Relaxed crystal structures

Sc3CdC (Pm-3m), relaxed in r2SCAN:
{"group": "Pm-3m", "cell": {"a": 4.552}, "sites": [["Sc", "3c", 0, 0.5, 0.5], ["Cd", "1a", 0, 0, 0], ["C", "1b", 0.5, 0.5, 0.5]]}

Sc3HgC (Pm-3m), relaxed in r2SCAN:
{"group": "Pm-3m", "cell": {"a": 4.519}, "sites": [["Sc", "3c", 0, 0.5, 0.5], ["Hg", "1a", 0, 0, 0], ["C", "1b", 0.5, 0.5, 0.5]]}

Sc3AlB (Pm-3m), relaxed in HSE06:
{"group": "Pm-3m", "cell": {"a": 4.645}, "sites": [["Sc", "3c", 0, 0.5, 0.5], ["Al", "1a", 0, 0, 0], ["B", "1b", 0.5, 0.5, 0.5]]}

Sc2MgGaC (P4/mmm), relaxed in r2SCAN:
{"group": "P4/mmm", "cell": {"a": 4.48, "c": 4.32}, "sites": [["Sc", "2e", 0, 0.5, 0.5], ["Mg", "1c", 0.5, 0.5, 0], ["Ga", "1a", 0, 0, 0], ["C", "1d", 0.5, 0.5, 0.5]]}

CaSc2GaC (P4/mmm), relaxed in r2SCAN:
{"group": "P4/mmm", "cell": {"a": 4.501, "c": 4.925}, "sites": [["Sc", "2e", 0, 0.5, 0.5], ["Ca", "1c", 0.5, 0.5, 0], ["Ga", "1a", 0, 0, 0], ["C", "1d", 0.5, 0.5, 0.5]]}

CaSc2TlC (P4/mmm), relaxed in r2SCAN:
{"group": "P4/mmm", "cell": {"a": 4.559, "c": 5.002}, "sites": [["Sc", "2e", 0, 0.5, 0.5], ["Ca", "1c", 0.5, 0.5, 0], ["Tl", "1a", 0, 0, 0], ["C", "1d", 0.5, 0.5, 0.5]]}
